Relaxed crystal structures

Dy3SbO6 (I213), relaxed in r2SCAN:
{"group": "I2_13", "cell": {"a": 10.652}, "sites": [["Sb", "8a", 0.2455, 0.2455, 0.2455], ["Dy", "12b", 0.9699, 0, 0.25], ["Dy", "12b", 0.4719, 0, 0.25], ["O", "24c", 0.38, 0.1673, 0.3644], ["O", "24c", 0.0992, 0.3728, 0.1022]]}

Dy8Si8O27 (P2/m), relaxed in r2SCAN:
{"group": "P2/m", "cell": {"a": 7.464, "b": 9.038, "c": 8.997, "beta": 110.69}, "sites": [["Dy", "4o", 0.2534, 0.3077, 0.249], ["Dy", "2j", 0.5, 0.1913, 0], ["Dy", "2k", 0, 0.1905, 0.5], ["Si", "2m", 0.0524, 0, 0.8724], ["Si", "2m", 0.5682, 0, 0.3475], ["Si", "2n", 0.3109, 0.5, 0.5935], ["Si", "2n", 0.1822, 0.5, 0.9026], ["O", "1g", 0.5, 0, 0.5], ["O", "2n", 0.2414, 0.5, 0.7452], ["O", "2m", 0.2873, 0, 0.9345], ["O", "4o", 0.9727, 0.1459, 0.7562], ["O", "2m", 0.8001, 0, 0.4166], ["O", "4o", 0.4862, 0.1493, 0.2448], ["O", "2n", 0.5427, 0.5, 0.6648], ["O", "2n", 0.9498, 0.5, 0.8356], ["O", "4o", 0.2251, 0.3509, 0.4901], ["O", "4o", 0.2729, 0.3518, 0.0055]]}

Dy12TiSi11O41 (Cm), relaxed in r2SCAN:
{"group": "Cm", "cell": {"a": 20.43, "b": 9.048, "c": 9.519, "beta": 101.5}, "sites": [["Dy", "4b", 0, 0.3043, 0.25], ["Dy", "4b", -0.0028, 0.3055, 0.7579], ["Dy", "4b", 0.3319, 0.312, 0.2409], ["Dy", "4b", 0.3307, 0.3073, 0.7474], ["Dy", "4b", 0.6649, 0.3083, 0.2559], ["Dy", "4b", 0.6624, 0.3087, 0.7607], ["Ti", "2a", 0.408, 0, 0.4553], ["Si", "2a", 0.058, 0, 0.9691], ["Si", "2a", 0.9385, 0, 0.0317], ["Si", "2a", 0.0714, 0, 0.4623], ["Si", "2a", 0.924, 0, 0.5415], ["Si", "2a", 0.4042, 0, 0.9596], ["Si", "2a", 0.2583, 0, 0.049], ["Si", "2a", 0.2545, 0, 0.5523], ["Si", "2a", 0.7373, 0, 0.9532], ["Si", "2a", 0.5928, 0, 0.0479], ["Si", "2a", 0.7362, 0, 0.4536], ["Si", "2a", 0.5905, 0, 0.5486], ["O", "2a", 0.1149, 0, 0.1174], ["O", "2a", 0.8804, 0, 0.8847], ["O", "4b", 0.0708, 0.1461, 0.8733], ["O", "4b", 0.9274, 0.1458, 0.1283], ["O", "2a", -0.0025, 0, 0.5009], ["O", "2a", 0.1234, 0, 0.6161], ["O", "2a", 0.8709, 0, 0.389], ["O", "4b", 0.0778, 0.1497, 0.3698], ["O", "4b", 0.9182, 0.1499, 0.635], ["O", "2a", 0.3317, 0, 0.0078], ["O", "2a", 0.4591, 0, 0.1087], ["O", "2a", 0.2033, 0, 0.9011], ["O", "4b", 0.408, 0.1478, 0.8627], ["O", "4b", 0.2518, 0.1482, 0.1428], ["O", "2a", 0.3285, 0, 0.5119], ["O", "2a", 0.4636, 0, 0.625], ["O", "2a", 0.2025, 0, 0.3994], ["O", "4b", 0.4109, 0.1666, 0.3517], ["O", "4b", 0.2488, 0.1493, 0.6455], ["O", "2a", 0.6649, 0, -0.0011], ["O", "2a", 0.7932, 0, 0.0999], ["O", "2a", 0.5376, 0, 0.9003], ["O", "4b", 0.7437, 0.1487, 0.8609], ["O", "4b", 0.5886, 0.1473, 0.1445], ["O", "2a", 0.6609, 0, 0.4902], ["O", "2a", 0.7889, 0, 0.606], ["O", "2a", 0.5317, 0, 0.4036], ["O", "4b", 0.7441, 0.1478, 0.3594], ["O", "4b", 0.587, 0.1481, 0.6459]]}

Dy12Ti2Si10O41 (C2/m), relaxed in r2SCAN:
{"group": "C2/m", "cell": {"a": 20.342, "b": 9.087, "c": 9.6, "beta": 101.31}, "sites": [["Dy", "8j", 0.0011, 0.312, 0.252], ["Dy", "8j", 0.3348, 0.3075, 0.2341], ["Dy", "8j", 0.3337, 0.3034, 0.753], ["Ti", "4i", 0.0827, 0, 0.4576], ["Si", "4i", 0.0585, 0, 0.9658], ["Si", "4i", 0.4074, 0, 0.9598], ["Si", "4i", 0.2609, 0, 0.0481], ["Si", "4i", 0.402, 0, 0.4514], ["Si", "4i", 0.2565, 0, 0.5479], ["O", "2c", 0, 0, 0.5], ["O", "4i", 0.1165, 0, 0.1125], ["O", "8j", 0.07, 0.1463, 0.8691], ["O", "4i", 0.1316, 0, 0.6348], ["O", "8j", 0.0825, 0.1718, 0.3612], ["O", "4i", 0.3351, 0, 0.0098], ["O", "4i", 0.4623, 0, 0.1073], ["O", "4i", 0.2064, 0, 0.9019], ["O", "8j", 0.4109, 0.147, 0.8648], ["O", "8j", 0.2537, 0.1478, 0.1394], ["O", "4i", 0.3268, 0, 0.4891], ["O", "4i", 0.4559, 0, 0.6011], ["O", "4i", 0.1966, 0, 0.4042], ["O", "8j", 0.4095, 0.1467, 0.3555], ["O", "8j", 0.2534, 0.148, 0.6441]]}

Dy12Ge2Si10O41 (C2/m), relaxed in r2SCAN:
{"group": "C2/m", "cell": {"a": 20.476, "b": 9.047, "c": 9.518, "beta": 101.44}, "sites": [["Dy", "8j", 0.0012, 0.31, 0.252], ["Dy", "8j", 0.3348, 0.3074, 0.2391], ["Dy", "8j", 0.3329, 0.3053, 0.7523], ["Ge", "4i", 0.0783, 0, 0.4575], ["Si", "4i", 0.0591, 0, 0.9649], ["Si", "4i", 0.407, 0, 0.9575], ["Si", "4i", 0.261, 0, 0.0454], ["Si", "4i", 0.4037, 0, 0.4534], ["Si", "4i", 0.2583, 0, 0.5468], ["O", "2c", 0, 0, 0.5], ["O", "4i", 0.1172, 0, 0.1117], ["O", "8j", 0.0706, 0.1464, 0.8675], ["O", "4i", 0.1309, 0, 0.6239], ["O", "8j", 0.0824, 0.1628, 0.3624], ["O", "4i", 0.3341, 0, 0.0035], ["O", "4i", 0.4611, 0, 0.1071], ["O", "4i", 0.2057, 0, 0.8988], ["O", "8j", 0.4114, 0.1477, 0.862], ["O", "8j", 0.2544, 0.1483, 0.1383], ["O", "4i", 0.3307, 0, 0.4978], ["O", "4i", 0.4583, 0, 0.6026], ["O", "4i", 0.2031, 0, 0.397], ["O", "8j", 0.4103, 0.1476, 0.3569], ["O", "8j", 0.2534, 0.1484, 0.6429]]}

Dy12Si12O41 (C2/m), relaxed in r2SCAN:
{"group": "C2/m", "cell": {"a": 20.428, "b": 9.019, "c": 9.444, "beta": 101.39}, "sites": [["Dy", "8j", 0.0016, 0.3076, 0.2529], ["Dy", "8j", 0.335, 0.3085, 0.2425], ["Dy", "8j", 0.3335, 0.3072, 0.7486], ["Si", "4i", 0.0738, 0, 0.4598], ["Si", "4i", 0.0592, 0, 0.9651], ["Si", "4i", 0.4069, 0, 0.9568], ["Si", "4i", 0.2607, 0, 0.0458], ["Si", "4i", 0.4048, 0, 0.4539], ["Si", "4i", 0.2591, 0, 0.5467], ["O", "2c", 0, 0, 0.5], ["O", "4i", 0.1173, 0, 0.1128], ["O", "8j", 0.071, 0.1465, 0.8674], ["O", "4i", 0.1262, 0, 0.6134], ["O", "8j", 0.08, 0.1503, 0.3672], ["O", "4i", 0.3338, 0, 0.0026], ["O", "4i", 0.4611, 0, 0.1074], ["O", "4i", 0.2052, 0, 0.8977], ["O", "8j", 0.4113, 0.1481, 0.8599], ["O", "8j", 0.2542, 0.1489, 0.1396], ["O", "4i", 0.3326, 0, 0.5027], ["O", "4i", 0.4596, 0, 0.6034], ["O", "4i", 0.2057, 0, 0.3948], ["O", "8j", 0.4108, 0.1482, 0.3576], ["O", "8j", 0.253, 0.1488, 0.6418]]}

Dy10TiSi9O34 (Cm), relaxed in r2SCAN:
{"group": "Cm", "cell": {"a": 18.958, "b": 9.054, "c": 9.046, "beta": 111.99}, "sites": [["Dy", "4b", 0.1, 0.3046, 0.9], ["Dy", "4b", 0.2929, 0.3114, 0.6987], ["Dy", "4b", 0.494, 0.3106, 0.5006], ["Dy", "4b", 0.6939, 0.3089, 0.2995], ["Dy", "4b", 0.8928, 0.3028, 0.0995], ["Ti", "2a", 0.4258, 0, 0.8105], ["Si", "2a", 0.0158, 0, 0.1603], ["Si", "2a", 0.9729, 0, 0.8389], ["Si", "2a", 0.2231, 0, 0.9954], ["Si", "2a", 0.1678, 0, 0.6077], ["Si", "2a", 0.3689, 0, 0.4032], ["Si", "2a", 0.6166, 0, 0.5841], ["Si", "2a", 0.5667, 0, 0.1978], ["Si", "2a", 0.8209, 0, 0.3938], ["Si", "2a", 0.7687, 0, 0.0087], ["O", "2a", 0.1094, 0, 0.2379], ["O", "2a", 0.8792, 0, 0.7582], ["O", "4b", 0.9847, 0.1453, 0.2304], ["O", "4b", 0.0058, 0.1458, 0.7729], ["O", "2a", 0.1936, 0, 0.8009], ["O", "2a", 0.315, 0, 0.0612], ["O", "2a", 0.0753, 0, 0.5372], ["O", "4b", 0.1904, 0.149, 0.0485], ["O", "4b", 0.2019, 0.1476, 0.5547], ["O", "2a", 0.3969, 0, 0.596], ["O", "2a", 0.5268, 0, 0.8693], ["O", "2a", 0.2765, 0, 0.337], ["O", "4b", 0.3837, 0.1674, 0.849], ["O", "4b", 0.4042, 0.1491, 0.3543], ["O", "2a", 0.5844, 0, 0.3894], ["O", "2a", 0.709, 0, 0.6501], ["O", "2a", 0.4735, 0, 0.1109], ["O", "4b", 0.5846, 0.1496, 0.6394], ["O", "4b", 0.6047, 0.1486, 0.156], ["O", "2a", 0.7968, 0, 0.2017], ["O", "2a", 0.9134, 0, 0.4659], ["O", "2a", 0.6773, 0, 0.9377], ["O", "4b", 0.7863, 0.1482, 0.4442], ["O", "4b", 0.8007, 0.1486, 0.9549]]}

Dy10GeSi9O34 (Cm), relaxed in r2SCAN:
{"group": "Cm", "cell": {"a": 18.829, "b": 9.045, "c": 9.043, "beta": 111.66}, "sites": [["Dy", "4b", 0.1, 0.3091, 0.9], ["Dy", "4b", 0.2987, 0.3065, 0.701], ["Dy", "4b", 0.4993, 0.3092, 0.4944], ["Dy", "4b", 0.6986, 0.3076, 0.2989], ["Dy", "4b", 0.8972, 0.3094, 0.0995], ["Si", "2a", 0.4251, 0, 0.7937], ["Ge", "2a", 0.018, 0, 0.1443], ["Si", "2a", 0.9757, 0, 0.8243], ["Si", "2a", 0.2243, 0, 0.992], ["Si", "2a", 0.1727, 0, 0.6065], ["Si", "2a", 0.3728, 0, 0.4085], ["Si", "2a", 0.6245, 0, 0.5912], ["Si", "2a", 0.5721, 0, 0.2054], ["Si", "2a", 0.8259, 0, 0.3949], ["Si", "2a", 0.7733, 0, 0.0087], ["O", "2a", 0.119, 0, 0.2476], ["O", "2a", 0.8834, 0, 0.7601], ["O", "4b", 0.9876, 0.1533, 0.2349], ["O", "4b", 0.0093, 0.1471, 0.7697], ["O", "2a", 0.1992, 0, 0.7993], ["O", "2a", 0.3167, 0, 0.0632], ["O", "2a", 0.0802, 0, 0.5374], ["O", "4b", 0.1903, 0.1493, 0.0426], ["O", "4b", 0.2071, 0.1486, 0.5549], ["O", "2a", 0.3986, 0, 0.601], ["O", "2a", 0.5178, 0, 0.8623], ["O", "2a", 0.2801, 0, 0.3383], ["O", "4b", 0.3899, 0.1483, 0.844], ["O", "4b", 0.4075, 0.1486, 0.3575], ["O", "2a", 0.5986, 0, 0.3985], ["O", "2a", 0.7174, 0, 0.6616], ["O", "2a", 0.4795, 0, 0.1362], ["O", "4b", 0.5896, 0.1488, 0.6421], ["O", "4b", 0.6076, 0.1481, 0.1549], ["O", "2a", 0.7999, 0, 0.2021], ["O", "2a", 0.9188, 0, 0.4673], ["O", "2a", 0.6807, 0, 0.9389], ["O", "4b", 0.7918, 0.1481, 0.4479], ["O", "4b", 0.8068, 0.1489, 0.9562]]}

Dy15AsO24 (R3), relaxed in r2SCAN:
{"group": "R3", "cell": {"a": 14.941, "c": 9.23}, "sites": [["As", "3a", 0, 0, 0.0171], ["Dy", "9b", 0.6654, 0.8327, 0.3334], ["Dy", "9b", 0.1065, 0.1802, 0.6454], ["Dy", "9b", 0.897, 0.8256, 0.3577], ["Dy", "9b", 0.2287, 0.9865, 0.0195], ["Dy", "9b", 0.7714, 0.0068, 0.9726], ["O", "9b", 0.9303, 0.0607, 0.1106], ["O", "9b", 0.0979, 0.9189, 0.877], ["O", "9b", 0.1685, 0.5997, 0.058], ["O", "9b", 0.8287, 0.3988, 0.9392], ["O", "9b", 0.5206, 0.9966, 0.7577], ["O", "9b", 0.4859, 0.0113, 0.2477], ["O", "9b", 0.393, 0.335, 0.0716], ["O", "9b", 0.6019, 0.6679, 0.9267]]}

Dy10TiSi9O34 (Cm), relaxed in r2SCAN:
{"group": "Cm", "cell": {"a": 21.449, "b": 9.045, "c": 7.496, "beta": 99.33}, "sites": [["Dy", "4b", 0.1, 0.3056, 0.9], ["Dy", "4b", 0.3011, 0.3066, 0.7161], ["Dy", "4b", 0.4998, 0.3134, 0.5087], ["Dy", "4b", 0.6935, 0.3067, 0.3074], ["Dy", "4b", 0.8958, 0.3056, 0.1282], ["Ti", "2a", 0.462, 0, 0.7897], ["Si", "2a", 0.0475, 0, 0.1318], ["Si", "2a", 0.948, 0, 0.8855], ["Si", "2a", 0.2598, 0, 0.9711], ["Si", "2a", 0.1394, 0, 0.6472], ["Si", "2a", 0.3308, 0, 0.4588], ["Si", "2a", 0.6611, 0, 0.559], ["Si", "2a", 0.5363, 0, 0.2453], ["Si", "2a", 0.8588, 0, 0.3796], ["Si", "2a", 0.7376, 0, 0.0553], ["O", "2a", 0.0241, 0, 0.3304], ["O", "2a", 0.9722, 0, 0.6877], ["O", "4b", 0.0936, 0.1463, 0.1214], ["O", "4b", 0.9023, 0.1466, 0.9013], ["O", "2a", 0.2016, 0, 0.8016], ["O", "2a", 0.2282, 0, 0.1539], ["O", "2a", 0.1626, 0, 0.4528], ["O", "4b", 0.3008, 0.1498, 0.9508], ["O", "4b", 0.0985, 0.1483, 0.6685], ["O", "2a", 0.3886, 0, 0.6291], ["O", "2a", 0.4283, 0, 0.9932], ["O", "2a", 0.3619, 0, 0.2765], ["O", "4b", 0.5036, 0.1652, 0.7411], ["O", "4b", 0.29, 0.1502, 0.4767], ["O", "2a", 0.6044, 0, 0.3829], ["O", "2a", 0.6296, 0, 0.7416], ["O", "2a", 0.5567, 0, 0.0425], ["O", "4b", 0.703, 0.1489, 0.5445], ["O", "4b", 0.4969, 0.148, 0.2848], ["O", "2a", 0.7981, 0, 0.2181], ["O", "2a", 0.8324, 0, 0.5696], ["O", "2a", 0.7665, 0, 0.8679], ["O", "4b", 0.9, 0.1486, 0.361], ["O", "4b", 0.6953, 0.1474, 0.0762]]}

Dy15AsO24 (P1), relaxed in r2SCAN:
{"group": "P1", "cell": {"a": 9.187, "b": 9.194, "c": 9.213, "alpha": 109.82, "beta": 109.13, "gamma": 109.71}, "sites": [["As", "1a", 0.2019, 0.2727, 0.4971], ["Dy", "1a", -0.001, -0.0005, -0.007], ["Dy", "1a", -0.0055, 0.5041, 0.4994], ["Dy", "1a", 0.4996, 0.0032, 0.5018], ["Dy", "1a", 0.5, 0.4994, -0.0046], ["Dy", "1a", 0.5288, 0.2501, 0.282], ["Dy", "1a", 0.2846, 0.5311, 0.2465], ["Dy", "1a", 0.7487, 0.7184, 0.4666], ["Dy", "1a", 0.4715, 0.7471, 0.7211], ["Dy", "1a", 0.7107, 0.4658, 0.7467], ["Dy", "1a", 0.247, 0.7804, 0.0319], ["Dy", "1a", 0.0403, 0.2505, 0.787], ["Dy", "1a", 0.7707, 0.0282, 0.2398], ["Dy", "1a", 0.7518, 0.2197, 0.9663], ["Dy", "1a", 0.9674, 0.75, 0.2177], ["Dy", "1a", 0.2218, 0.9686, 0.7535], ["O", "1a", 0.0327, 0.2706, 0.0395], ["O", "1a", 0.054, 0.0635, 0.2804], ["O", "1a", 0.2687, 0.0382, 0.0306], ["O", "1a", 0.9705, 0.7356, 0.9655], ["O", "1a", 0.9554, 0.9657, 0.729], ["O", "1a", 0.7308, 0.9621, 0.9699], ["O", "1a", 0.2161, 0.4538, 0.4438], ["O", "1a", 0.4716, 0.2282, 0.4874], ["O", "1a", 0.4922, 0.4619, 0.2317], ["O", "1a", 0.7771, 0.5166, 0.5461], ["O", "1a", 0.537, 0.7653, 0.511], ["O", "1a", 0.5417, 0.5732, 0.801], ["O", "1a", 0.2788, 0.231, 0.7974], ["O", "1a", 0.7614, 0.2725, 0.2317], ["O", "1a", 0.2279, 0.7584, 0.2722], ["O", "1a", 0.7401, 0.7804, 0.2482], ["O", "1a", 0.2388, 0.7204, 0.7676], ["O", "1a", 0.7748, 0.239, 0.7283], ["O", "1a", 0.4721, 0.0106, 0.7416], ["O", "1a", 0.7462, 0.4721, 0.0172], ["O", "1a", 0.0134, 0.7372, 0.4676], ["O", "1a", 0.5281, 0.9839, 0.2558], ["O", "1a", 0.2634, 0.5341, 0.9936], ["O", "1a", 0.0007, 0.2575, 0.5253]]}
